Relaxed structures from a DFT study of atomic O adsorbed on fluorinated anatase TiO2(101), with 5.2 terminal F and 5.2 bridging F per nm²

They can include metastable forms and reference structures, such as a clean host or a free molecule. Learned potentials proposed many of the starting structures, and made any amorphous part.

A slab (F24O85Ti48), relaxed in r2SCAN+rVV10 with the first 42 atoms held:
157
Lattice="11.3252 0 0 0 10.2475 0 0 0 32" pbc="T T F"
F 3.767 3.546 5.002
F 7.538 3.544 5.002
F 11.314 3.545 5
F 1.879 8.669 5.002
F 5.65 8.667 5.001
F 9.429 8.669 5.001
F 3.764 1.224 6.089
F 7.542 1.224 6.09
F 11.317 1.224 6.089
F 1.877 6.347 6.089
F 5.652 6.347 6.089
F 9.429 6.348 6.089
Ti 3.766 3.128 6.697
Ti 7.542 3.128 6.697
Ti 11.317 3.127 6.695
Ti 1.878 8.25 6.697
Ti 5.652 8.25 6.696
Ti 9.428 8.251 6.696
O 1.878 3.411 6.979
O 5.653 3.412 6.982
O 9.428 3.411 6.98
O 3.765 8.535 6.982
O 7.541 8.535 6.98
O 11.316 8.536 6.98
O 3.765 4.921 7.495
O 7.541 4.921 7.494
O 11.316 4.92 7.494
O 1.878 10.044 7.495
O 5.653 10.044 7.493
O 9.428 10.045 7.494
Ti 3.766 0.142 7.724
Ti 7.541 0.141 7.724
Ti 11.317 0.142 7.724
Ti 1.879 5.265 7.725
Ti 5.654 5.265 7.725
Ti 9.43 5.266 7.725
O 3.767 1.957 8.402
O 7.542 1.957 8.403
O 11.316 1.958 8.403
O 1.879 7.081 8.402
O 5.655 7.081 8.403
O 9.43 7.081 8.403
O 1.879 4.925 9.567
O 5.653 4.925 9.567
O 9.429 4.925 9.567
O 3.766 10.048 9.571
O 7.539 10.047 9.566
O 11.317 10.048 9.566
Ti 3.767 1.669 10.271
Ti 7.541 1.676 10.264
Ti 11.317 1.676 10.264
Ti 1.885 6.801 10.264
Ti 5.648 6.801 10.264
Ti 9.429 6.803 10.265
O 1.879 2.016 10.47
O 5.655 2.015 10.47
O 9.429 2.02 10.469
O 3.767 7.146 10.468
O 7.54 7.144 10.464
O 11.319 7.144 10.464
O 3.767 3.508 11.017
O 7.54 3.508 11.025
O 11.318 3.508 11.025
O 1.882 8.633 11.029
O 5.651 8.633 11.03
O 9.429 8.632 11.023
Ti 1.881 3.852 11.221
Ti 5.653 3.853 11.221
Ti 9.429 3.856 11.216
Ti 3.767 8.992 11.232
Ti 7.539 8.975 11.216
Ti 11.319 8.975 11.216
O 3.767 0.588 11.92
O 7.545 0.584 11.905
O 11.315 0.584 11.905
O 1.881 5.712 11.903
O 5.652 5.712 11.904
O 9.429 5.718 11.902
O 1.895 3.554 13.093
O 5.639 3.554 13.094
O 9.43 3.565 13.089
O 3.767 8.676 13.108
O 7.54 8.671 13.091
O 11.318 8.671 13.091
Ti 3.767 0.275 13.814
Ti 7.544 0.284 13.769
Ti 11.316 0.284 13.769
Ti 1.893 5.412 13.769
Ti 5.641 5.412 13.769
Ti 9.429 5.418 13.769
O 1.88 0.636 13.98
O 5.655 0.636 13.981
O 9.43 0.616 13.988
O 3.767 5.762 13.974
O 7.539 5.764 13.965
O 11.32 5.764 13.965
O 7.553 2.126 14.492
O 11.307 2.126 14.492
O 9.429 7.245 14.547
O 3.767 2.107 14.611
O 1.886 7.242 14.554
O 5.648 7.242 14.554
Ti 9.43 2.461 14.731
Ti 7.536 7.578 14.737
Ti 11.323 7.578 14.737
Ti 1.867 2.456 14.751
Ti 5.667 2.456 14.751
Ti 3.767 7.61 14.768
O 1.879 4.354 15.421
O 5.655 4.354 15.422
O 9.429 4.354 15.425
O 0.011 9.464 15.425
O 3.767 9.455 15.445
O 7.527 9.464 15.425
O 1.746 2.208 16.601
O 5.79 2.208 16.601
O 9.43 2.196 16.592
O 0.001 7.309 16.61
O 7.533 7.309 16.61
O 3.767 7.338 16.652
Ti 1.872 4.028 17.241
Ti 5.663 4.028 17.242
Ti 7.543 9.134 17.248
Ti 11.319 9.134 17.248
Ti 9.43 4.035 17.251
Ti 3.768 9.117 17.34
O 3.767 4.361 17.453
O 7.545 4.356 17.533
O 11.313 4.357 17.532
O 1.881 9.506 17.544
O 5.655 9.507 17.542
O 9.431 9.484 17.486
O 3.767 1.017 17.621
O 7.556 0.761 17.985
O 11.305 0.761 17.984
O 1.876 5.865 18.047
O 5.659 5.865 18.048
O 9.43 5.88 18.024
Ti 9.43 1.035 18.304
Ti 7.542 6.15 18.34
Ti 11.316 6.15 18.34
Ti 1.798 1.035 18.385
Ti 5.736 1.034 18.385
Ti 3.766 6.101 18.354
O 3.77 0.299 18.891
F 2.001 2.927 18.899
F 5.531 2.926 18.899
F 9.429 2.925 18.898
F 7.554 8.058 18.909
F 11.309 8.058 18.909
F 3.77 7.956 18.971
F 9.431 0.598 19.992
F 3.767 5.585 20.021
F 7.557 5.732 20.034
F 11.303 5.731 20.033
F 1.462 0.733 20.077
F 6.076 0.734 20.077

A slab (F24O85Ti48), relaxed in r2SCAN+rVV10 with the first 42 atoms held:
157
Lattice="11.3252 0 0 0 10.2475 0 0 0 32" pbc="T T F"
F 3.767 3.546 5.002
F 7.538 3.544 5.002
F 11.314 3.545 5
F 1.879 8.669 5.002
F 5.65 8.667 5.001
F 9.429 8.669 5.001
F 3.764 1.224 6.089
F 7.542 1.224 6.09
F 11.317 1.224 6.089
F 1.877 6.347 6.089
F 5.652 6.347 6.089
F 9.429 6.348 6.089
Ti 3.766 3.128 6.697
Ti 7.542 3.128 6.697
Ti 11.317 3.127 6.695
Ti 1.878 8.25 6.697
Ti 5.652 8.25 6.696
Ti 9.428 8.251 6.696
O 1.878 3.411 6.979
O 5.653 3.412 6.982
O 9.428 3.411 6.98
O 3.765 8.535 6.982
O 7.541 8.535 6.98
O 11.316 8.536 6.98
O 3.765 4.921 7.495
O 7.541 4.921 7.494
O 11.316 4.92 7.494
O 1.878 10.044 7.495
O 5.653 10.044 7.493
O 9.428 10.045 7.494
Ti 3.766 0.142 7.724
Ti 7.541 0.141 7.724
Ti 11.317 0.142 7.724
Ti 1.879 5.265 7.725
Ti 5.654 5.265 7.725
Ti 9.43 5.266 7.725
O 3.767 1.957 8.402
O 7.542 1.957 8.403
O 11.316 1.958 8.403
O 1.879 7.081 8.402
O 5.655 7.081 8.403
O 9.43 7.081 8.403
O 1.874 4.927 9.566
O 5.658 4.927 9.566
O 9.429 4.921 9.57
O 3.767 10.048 9.567
O 7.54 10.048 9.567
O 11.317 10.048 9.567
Ti 3.767 1.675 10.264
Ti 7.541 1.674 10.265
Ti 11.317 1.675 10.265
Ti 1.878 6.801 10.264
Ti 5.655 6.801 10.264
Ti 9.429 6.803 10.267
O 1.876 2.013 10.476
O 5.656 2.013 10.477
O 9.429 2.028 10.465
O 3.766 7.143 10.47
O 7.543 7.141 10.464
O 11.316 7.141 10.464
O 3.766 3.514 10.989
O 7.54 3.506 11.038
O 11.318 3.506 11.039
O 1.877 8.634 11.025
O 5.655 8.634 11.026
O 9.429 8.628 11.025
Ti 1.883 3.856 11.221
Ti 5.65 3.856 11.221
Ti 9.429 3.86 11.211
Ti 3.767 8.978 11.223
Ti 7.542 8.975 11.224
Ti 11.316 8.976 11.224
O 3.766 0.59 11.911
O 7.564 0.578 11.903
O 11.294 0.578 11.903
O 1.869 5.718 11.905
O 5.665 5.718 11.905
O 9.429 5.711 11.911
O 1.942 3.568 13.086
O 5.591 3.568 13.087
O 9.429 3.559 13.101
O 3.766 8.674 13.09
O 7.545 8.674 13.097
O 11.313 8.674 13.097
Ti 0.004 0.294 13.774
Ti 3.767 0.278 13.777
Ti 7.529 0.294 13.774
Ti 1.882 5.41 13.77
Ti 5.65 5.41 13.77
Ti 9.428 5.431 13.785
O 1.884 0.609 13.998
O 5.649 0.609 13.998
O 3.767 5.764 13.972
O 7.539 5.762 13.983
O 11.319 5.763 13.983
O 9.429 0.633 14.069
O 0.024 2.163 14.341
O 7.509 2.163 14.342
O 1.878 7.247 14.544
O 5.655 7.247 14.545
O 9.429 7.249 14.548
O 3.767 2.106 14.56
Ti 1.873 2.453 14.74
Ti 5.66 2.453 14.741
Ti 9.429 2.472 14.686
Ti 3.766 7.58 14.754
Ti 7.533 7.594 14.754
Ti 11.324 7.594 14.753
O 1.881 4.337 15.428
O 5.652 4.337 15.429
O 9.429 4.357 15.434
O 0.009 9.482 15.442
O 3.766 9.455 15.426
O 7.524 9.482 15.442
O 1.783 2.174 16.606
O 5.749 2.173 16.606
O 8.706 2.189 16.578
O 10.153 2.19 16.578
O 3.766 7.301 16.607
O 7.543 7.319 16.622
O 11.315 7.319 16.621
Ti 1.874 4.017 17.256
Ti 5.659 4.018 17.257
Ti 9.429 4.037 17.25
Ti 0.006 9.149 17.275
Ti 7.526 9.149 17.276
Ti 3.766 9.151 17.255
O 3.766 4.349 17.517
O 0.015 4.381 17.542
O 7.518 4.381 17.543
O 1.882 9.481 17.503
O 5.651 9.481 17.503
O 9.429 9.553 17.462
O 3.766 0.76 17.97
O 9.429 5.83 18.007
O 1.884 5.882 18.036
O 5.649 5.881 18.035
O 0.019 0.645 18.264
O 7.513 0.645 18.263
Ti 0.007 6.149 18.334
Ti 3.766 6.149 18.329
Ti 7.527 6.148 18.333
Ti 1.89 1.018 18.372
Ti 5.642 1.018 18.372
Ti 9.428 0.959 18.461
F 1.896 2.917 18.913
F 5.637 2.918 18.913
F 9.429 2.865 18.882
F 3.766 8.057 18.904
F 7.59 8.057 18.918
F 11.267 8.056 18.918
F 3.767 5.73 20.024
F 7.552 5.736 20.03
F 11.306 5.736 20.03
F 9.429 0.473 20.12
F 2.064 0.595 20.055
F 5.468 0.595 20.055
